Relaxed structures: C2/m Ta2Te3(20-1) on P63/mmc Cr2AlC(10-10)

4 cells of Ta2Te3(20-1) on 4 of Cr2AlC(10-10), with [1-32] along [1-210]; the film is strained by +2.2% and −3.7% in the plane and +0.7% along its normal. The learned potential PET-MAD placed the film on the substrate, for up to three pairs of terminations. DFT then relaxed up to 6 Å on each side of the interface, with the rest of the substrate held and the rest of the film rigid, and the same atoms of each slab alone.

The strained slab of C2/m Ta2Te3(20-1) alone (32 Ta and 48 Te atoms), relaxed in r2SCAN+rVV10:
80
Lattice="-11.2969 0 0 -5.6485 -12.6033 0 0 0 25.6" pbc="T T F"
Te -9.644 -10.827 6.671
Te -11.056 -7.676 6.67
Te -12.468 -4.525 6.67
Te -2.583 -1.374 6.67
Te -6.005 -10.893 7.421
Te -7.417 -7.743 7.421
Te -8.829 -4.592 7.421
Te -10.241 -1.441 7.421
Te -13.556 -10.904 7.456
Te -3.672 -7.753 7.455
Te -5.084 -4.602 7.455
Te -6.496 -1.452 7.455
Ta -11.198 -9.665 8.661
Ta -12.611 -6.512 8.66
Ta -2.726 -3.362 8.66
Ta -4.137 -0.214 8.661
Ta -8.255 -10.074 8.974
Ta -9.668 -6.922 8.974
Ta -11.08 -3.771 8.974
Ta -1.194 -0.62 8.974
Ta -15.424 -11.876 9.318
Ta -5.54 -8.724 9.318
Ta -6.952 -5.575 9.317
Ta -8.364 -2.423 9.318
Ta -12.474 -12.3 9.594
Ta -13.887 -9.147 9.593
Ta -4.002 -5.996 9.594
Ta -5.415 -2.847 9.594
Te -10.138 -11.069 10.795
Te -11.551 -7.917 10.795
Te -12.963 -4.766 10.795
Te -3.077 -1.616 10.796
Te -6.372 -11.051 10.867
Te -7.786 -7.902 10.866
Te -9.197 -4.75 10.866
Te -10.61 -1.6 10.866
Te -14.012 -11.115 11.59
Te -4.128 -7.964 11.59
Te -5.54 -4.813 11.59
Te -6.952 -1.662 11.59
Te -8.541 -12.274 14.011
Te -9.953 -9.123 14.011
Te -11.365 -5.972 14.011
Te -1.48 -2.821 14.011
Te -16.179 -12.327 14.754
Te -6.295 -9.176 14.754
Te -7.707 -6.025 14.754
Te -9.119 -2.874 14.754
Te -12.435 -12.329 14.883
Te -13.847 -9.178 14.883
Te -3.963 -6.027 14.883
Te -5.375 -2.876 14.883
Ta -10.108 -11.11 15.958
Ta -11.52 -7.96 15.958
Ta -12.932 -4.809 15.958
Ta -3.048 -1.658 15.958
Ta -7.128 -11.484 16.294
Ta -8.54 -8.333 16.294
Ta -9.953 -5.182 16.294
Ta -11.365 -2.031 16.294
Ta -15.761 -10.199 16.677
Ta -5.877 -7.048 16.677
Ta -7.289 -3.897 16.677
Ta -8.701 -0.746 16.677
Ta -12.792 -10.588 17.043
Ta -14.204 -7.437 17.043
Ta -4.319 -4.286 17.043
Ta -5.731 -1.135 17.043
Te -9.038 -12.505 18.117
Te -10.45 -9.355 18.117
Te -11.862 -6.204 18.117
Te -1.978 -3.053 18.117
Te -16.598 -12.507 18.22
Te -6.713 -9.356 18.22
Te -8.126 -6.205 18.22
Te -9.538 -3.054 18.22
Te -12.961 -12.571 19.004
Te -14.373 -9.421 19.004
Te -4.488 -6.27 19.004
Te -5.9 -3.119 19.004
